Relaxed crystal structures

Sc5RuS4 (I4/m), relaxed in r2SCAN:
{"group": "I4/m", "cell": {"a": 8.325, "c": 5.337}, "sites": [["Sc", "2a", 0, 0, 0], ["Sc", "8h", 0.2147, 0.4051, 0], ["Ru", "2b", 0, 0, 0.5], ["S", "8h", 0.0971, 0.6951, 0]]}

La5RuS4 (I4/m), relaxed in r2SCAN:
{"group": "I4/m", "cell": {"a": 9.36, "c": 5.959}, "sites": [["La", "2a", 0, 0, 0], ["La", "8h", 0.2135, 0.4037, 0], ["Ru", "2b", 0, 0, 0.5], ["S", "8h", 0.0956, 0.6957, 0]]}

La5IrS4 (I4/m), relaxed in r2SCAN:
{"group": "I4/m", "cell": {"a": 9.341, "c": 6.008}, "sites": [["La", "2a", 0, 0, 0], ["La", "8h", 0.2097, 0.4025, 0], ["Ir", "2b", 0, 0, 0.5], ["S", "8h", 0.0964, 0.6957, 0]]}

La5CoS4 (I4/m), relaxed in r2SCAN:
{"group": "I4/m", "cell": {"a": 9.365, "c": 5.943}, "sites": [["La", "2a", 0, 0, 0], ["La", "8h", 0.2145, 0.4046, 0], ["Co", "2b", 0, 0, 0.5], ["S", "8h", 0.0946, 0.6955, 0]]}

La5AlS4 (I4/m), relaxed in PBEsol:
{"group": "I4/m", "cell": {"a": 9.355, "c": 5.883}, "sites": [["La", "2a", 0, 0, 0], ["La", "8h", 0.1896, 0.3958, 0], ["Al", "2b", 0, 0, 0.5], ["S", "8h", 0.1038, 0.6992, 0]]}

Ac5RuS4 (I4/m), relaxed in r2SCAN:
{"group": "I4/m", "cell": {"a": 9.737, "c": 6.136}, "sites": [["Ac", "2a", 0, 0, 0], ["Ac", "8h", 0.2134, 0.4035, 0], ["Ru", "2b", 0, 0, 0.5], ["S", "8h", 0.0955, 0.6946, 0]]}

Ac5OsS4 (I4/m), relaxed in r2SCAN:
{"group": "I4/m", "cell": {"a": 9.776, "c": 6.183}, "sites": [["Ac", "2a", 0, 0, 0], ["Ac", "8h", 0.2156, 0.4052, 0], ["Os", "2b", 0, 0, 0.5], ["S", "8h", 0.096, 0.6946, 0]]}

Ac5OsS4 (C2/m), relaxed in r2SCAN:
{"group": "C2/m", "cell": {"a": 14.699, "b": 4.314, "c": 10.808, "beta": 120.76}, "sites": [["Os", "2a", 0, 0, 0], ["Ac", "2c", 0, 0, 0.5], ["Ac", "4i", 0.1874, 0, 0.2865], ["Ac", "4i", 0.5965, 0, 0.9092], ["S", "4i", 0.1996, 0, 0.7913], ["S", "4i", 0.3996, 0, 0.5917]]}

Ac5RuS4 (C2/m), relaxed in r2SCAN:
{"group": "C2/m", "cell": {"a": 7.587, "b": 21.582, "c": 7.564, "beta": 108.45}, "sites": [["Ru", "4g", 0, 0.1006, 0], ["Ac", "4i", 0.2376, 0, 0.2378], ["Ac", "8j", 0.2392, 0.1952, 0.2414], ["Ac", "8j", 0.762, 0.0993, 0.2395], ["S", "4g", 0, 0.301, 0], ["S", "2b", 0, 0.5, 0], ["S", "2c", 0, 0, 0.5], ["S", "4h", 0, 0.2025, 0.5], ["S", "4h", 0, 0.3995, 0.5]]}

La5RhS4 (I4/m), relaxed in r2SCAN:
{"group": "I4/m", "cell": {"a": 9.348, "c": 5.942}, "sites": [["La", "2a", 0, 0, 0], ["La", "8h", 0.2057, 0.4006, 0], ["Rh", "2b", 0, 0, 0.5], ["S", "8h", 0.0971, 0.6967, 0]]}

Ac5RuS4 (C2/m), relaxed in r2SCAN:
{"group": "C2/m", "cell": {"a": 14.703, "b": 4.294, "c": 10.787, "beta": 120.73}, "sites": [["Ru", "2a", 0, 0, 0], ["Ac", "2c", 0, 0, 0.5], ["Ac", "4i", 0.1883, 0, 0.2869], ["Ac", "4i", 0.596, 0, 0.9078], ["S", "4i", 0.1998, 0, 0.7933], ["S", "4i", 0.3988, 0, 0.5918]]}

Ac5RuS4 (P63/mmc), relaxed in r2SCAN:
{"group": "P6_3/mmc", "cell": {"a": 4.259, "c": 36.928}, "sites": [["Ac", "2a", 0, 0, 0], ["S", "4f", "1/3", "2/3", 0.0485], ["Ac", "4f", "2/3", "1/3", 0.0964], ["S", "4e", 0, 0, 0.1448], ["Ac", "4f", "1/3", "2/3", 0.2016], ["Ru", "2d", "2/3", "1/3", 0.25]]}
